Relaxed surfaces of LiLuN4O12 (P1)

Miller indices refer to the conventional cell with roughly a = 7.6 Å, b = 7.7 Å, c = 8.3 Å, alpha = 71.2°, beta = 82.8°, gamma = 60.9°. A slab's termination, or an adsorbate's site, needn't be the most stable one. Unless it was free, the lattice is the bulk crystal's, which may come from another functional.

A (110) slab (2 Li, 2 Lu, 8 N and 24 O atoms), relaxed in r2SCAN with the first 13 atoms held:
36
Lattice="7.5056 0 0 1.5874 7.8676 0 0 0 28.1954" pbc="T T F"
O 7.47 6.828 11.758
N 6.451 6.086 11.938
O 5.32 6.662 11.869
O 6.539 4.895 12.164
Li 7.705 3.33 12.389
O 6.159 2.101 12.53
O 4.317 1.625 13.549
N 5.387 2.31 13.564
O 1.615 3.245 13.776
O 5.679 3.092 14.419
N 1.544 2.839 14.925
O 0.648 2.011 15.293
O 2.335 3.241 15.826
O 5.989 0.732 7.681
N 5.566 0.775 8.792
O 4.444 0.229 9.145
O 6.18 1.368 9.764
O 3.708 2.947 10.773
O 1.598 3.412 11.021
N 2.519 2.61 11.051
Lu 4.605 0.865 11.286
O 2.339 1.393 11.38
Li 3.591 4.51 16.981
O 7.622 4.364 17.122
O 5.491 4.75 17.082
O 2.181 0.244 17.342
N 6.422 3.99 17.279
Lu 1.005 2.258 17.537
O 2.733 6.194 17.492
O 6.255 2.784 17.647
N 2.735 7.409 17.574
O 0.097 0.18 17.898
O 2.801 3.35 18.412
N 2.295 3.495 19.609
O 1.19 2.875 19.763
O 2.83 4.144 20.451

A (001) slab (2 Li, 2 Lu, 8 N and 24 O atoms), relaxed in r2SCAN with the first 15 atoms held:
36
Lattice="7.5056 0 0 -3.8529 6.3776 0 0 0 29.1831" pbc="T T F"
O 3.798 0.606 11.948
O -0.041 1.869 12.421
N 0.731 2.92 12.352
N 4.574 4.373 12.508
O 3.783 5.348 12.66
O 0.439 3.951 12.884
N 3.669 0.509 13.209
O 4.503 3.37 13.2
O 2.494 0.288 13.635
Li 5.919 2.053 13.645
O 4.615 0.63 13.969
O -0.421 2.245 15.214
N -0.333 2.338 16.423
O 0.798 2.422 16.996
O -1.351 2.358 17.186
O 0.935 0.243 7.641
N 1.113 0.31 8.814
O 2.289 0.382 9.353
O 0.147 0.32 9.68
Lu 1.517 0.426 11.449
O -2.034 4.506 11.621
O 1.799 2.731 11.702
O 0.177 0.104 19.089
Lu -0.079 2.408 19.069
O 0.121 4.697 19.445
O 2.18 2.602 19.653
N 2.895 6.317 19.939
O -1.735 3.749 19.985
N -0.996 4.831 20.024
O 5.987 0.927 20.136
Li 3.877 3.699 20.268
O 2.764 5.267 20.549
O -1.361 5.824 20.581
N 1.968 2.448 20.92
O 0.793 2.166 21.256
O 2.884 2.611 21.705

A (012) slab (3 Li, 3 Lu, 12 N and 36 O atoms), relaxed in r2SCAN with the first 22 atoms held:
54
Lattice="7.3496 0 0 -1.1064 13.0612 0 0 0 28.5505" pbc="T T F"
O 1.392 7.115 12.293
N 0.757 8.213 12.373
N 6.517 2.301 12.479
O 5.22 2.381 12.621
O -0.084 2.615 13.357
O 0.268 8.496 13.513
O 2.302 4.734 13.721
O 6.522 5.328 13.732
Li 4.612 2.836 14.45
Lu 1.021 6.511 14.472
N 2.154 4.053 14.784
N 5.957 5.384 14.874
O 2.729 2.992 14.96
O 3.151 7.149 15.136
O 5.359 1.177 15.194
O 5.051 4.626 15.183
O 1.378 4.546 15.659
O 6.41 6.248 15.679
O 5.011 12.414 16.08
N 5.483 0.45 16.16
N 2.786 7.6 16.266
O 1.49 7.68 16.408
O 4.343 2.37 7.394
N 4.484 1.902 8.48
O 5.222 0.867 8.716
O 3.909 2.383 9.537
O 1.939 12.383 10.647
O 5.035 11.98 10.826
Lu 4.802 0.857 10.928
O 6.879 1.782 11.376
O 0.626 8.952 11.408
Li -0.395 10.616 11.392
N 1.272 12.875 11.616
N 4.78 11.619 12.03
O 2.791 0.899 12.099
O 0.287 12.3 12.064
O 5.319 10.622 12.498
O 3.986 12.337 12.682
O 3.534 7.92 17.139
O 5.001 0.738 17.298
O 2.849 10.746 17.542
O 6.08 10.049 17.628
Li 0.593 8.867 17.703
Lu 4.76 11.885 18.309
O -0.545 12.842 18.536
N 5.811 9.354 18.682
N 2.265 10.864 18.671
O 6.401 8.304 18.878
O 1.275 10.192 18.941
O 4.963 9.838 19.468
O 2.766 11.672 19.491
N 0.284 0.311 19.686
O 6.445 0.036 20.109
O 1.055 0.987 20.293

A (011) slab (2 Li, 2 Lu, 8 N and 24 O atoms), relaxed in r2SCAN with the first 14 atoms held:
36
Lattice="7.3496 0 0 2.6239 8.6367 0 0 0 25.6765" pbc="T T F"
N 5.521 3.487 11.403
O 4.225 3.497 11.565
O 6.271 3.384 12.33
O 7.746 7.895 13.347
O 4.363 1.287 13.35
Li 3.617 3.103 13.409
O 8.656 5.129 13.586
N 4.488 0.21 13.9
O 1.734 3.02 13.936
O 5.527 5.658 13.857
N 8.508 4.051 14.243
O 4.056 4.391 14.852
N 4.961 5.208 14.907
Lu 7.375 6.397 15.04
O 4.009 4.739 7.73
O 4.798 1.958 7.814
O 3.428 6.832 7.905
O 8.268 8.626 8.173
N 3.445 5.689 8.336
N 4.996 0.956 8.559
O 1.918 1.877 8.572
Li 9.755 7.949 9.179
Lu 3.683 3.176 9.422
O 2.884 5.404 9.452
O 4.498 1.004 9.725
N 1.393 1.735 9.724
O 0.504 0.924 9.939
O 5.864 3.564 10.172
O 1.855 2.466 10.642
O 6.61 8.607 15.033
O 7.728 4.102 15.234
O 9.464 6.981 15.705
O 5.404 5.632 16.004
N 9.154 7.006 16.966
O 7.923 6.701 17.199
O 2.586 7.284 17.82
